Relaxed structures: Fm-3m Ar(110) on I41/amd TiO2(101)

2 cells of Ar(110) on 2 of TiO2(101), with [1-10] along [010]; the film is strained by +3.4% and −1.1% in the plane and −0.3% along its normal. The learned potential PET-MAD placed the film on the substrate, for up to three pairs of terminations. DFT then relaxed up to 6 Å on each side of the interface, with the rest of the substrate held and the rest of the film rigid, and the same atoms of each slab alone.

The interface (Ar20O48Ti24), relaxed in r2SCAN+rVV10:
92
Lattice="3.7853 0 0 0 10.2416 0 0 0 53.76" pbc="T T F"
O 3.781 0.949 7.066
O 1.888 6.07 7.066
O 1.89 3.062 7.699
O 3.783 8.183 7.699
Ti 3.782 2.561 7.921
Ti 1.889 7.681 7.921
O 3.782 4.516 8.47
Ti 1.884 4.893 8.488
O 1.89 9.636 8.47
Ti 3.777 10.013 8.488
O 3.784 1.625 9.43
O 1.891 6.746 9.43
O 1.891 4.502 10.527
O 3.784 9.622 10.527
Ti 0.004 1.137 11.325
Ti 1.897 6.258 11.325
O 1.893 1.54 11.451
O 0 6.661 11.451
O 0 3.019 12.006
O 1.893 8.139 12.006
Ti 1.893 3.386 12.152
Ti 0 8.506 12.152
O 0 0.108 12.885
O 1.893 5.229 12.885
O 1.893 3.053 14.056
O 0 8.174 14.056
Ti 1.893 4.897 14.79
Ti 0 10.018 14.79
O 1.893 0.143 14.936
O 0 5.264 14.936
O 0 1.62 15.523
O 1.893 6.74 15.523
Ti 1.893 1.986 15.669
Ti 0 7.107 15.669
O 1.893 3.83 16.403
O 0 8.951 16.403
O 1.893 1.654 17.574
O 0 6.775 17.574
Ti 1.893 3.498 18.307
Ti 0 8.618 18.307
O 0 3.865 18.453
O 1.893 8.985 18.453
O 0 0.221 19.041
O 1.893 5.341 19.041
Ti 1.893 0.588 19.186
Ti 0 5.708 19.186
O 1.893 2.431 19.92
O 0 7.552 19.92
O 1.893 0.255 21.091
O 0 5.376 21.091
Ti 1.893 2.099 21.825
Ti 0 7.219 21.825
O 3.785 2.453 21.952
O 1.892 7.575 21.952
O 1.892 3.937 22.535
O 3.785 9.057 22.54
Ti 3.785 4.346 22.656
Ti 1.892 9.467 22.663
O 1.892 0.98 23.455
O 3.783 6.101 23.452
O 3.784 3.858 24.553
O 1.89 8.977 24.564
Ti 1.891 0.602 25.486
O 3.783 0.976 25.524
Ti 3.781 5.729 25.48
O 1.888 6.099 25.514
Ti 3.783 2.941 26.074
Ti 1.888 8.06 26.092
O 1.891 2.431 26.262
O 3.78 7.549 26.268
O 3.78 4.547 26.918
O 1.889 9.671 26.926
Ar 1.837 6.746 28.986
Ar 1.708 2.754 29.54
Ar 3.666 9.823 30.092
Ar 3.672 4.979 31.691
Ar 1.783 7.919 32.727
Ar 2.262 1.788 33.048
Ar 0 4.539 35.24
Ar 0 9.66 35.24
Ar 1.893 1.978 37.065
Ar 1.893 7.099 37.065
Ar 0 4.539 38.889
Ar 0 9.66 38.889
Ar 1.893 1.978 40.714
Ar 1.893 7.099 40.714
Ar 3.772 4.534 42.709
Ar 3.772 9.655 42.709
Ar 1.883 1.964 44.599
Ar 1.883 7.085 44.599
Ar 3.767 4.533 46.494
Ar 3.767 9.654 46.494

The strained slab of Fm-3m Ar(110) alone (Ar20), relaxed in r2SCAN+rVV10:
20
Lattice="3.7853 0 0 0 10.2416 0 0 0 30.72" pbc="T T F"
Ar 1.824 6.706 6.66
Ar 1.876 2.766 6.755
Ar 3.72 9.871 7.665
Ar 3.751 4.757 9.269
Ar 1.779 7.89 10.151
Ar 1.968 1.614 10.332
Ar 3.597 4.446 12.805
Ar 3.597 9.567 12.805
Ar 1.704 1.885 14.63
Ar 1.704 7.006 14.63
Ar 3.597 4.446 16.454
Ar 3.597 9.567 16.454
Ar 1.704 1.885 18.279
Ar 1.704 7.006 18.279
Ar 3.584 4.441 20.274
Ar 3.584 9.562 20.274
Ar 1.694 1.871 22.165
Ar 1.694 6.992 22.165
Ar 3.579 4.44 24.059
Ar 3.579 9.561 24.059
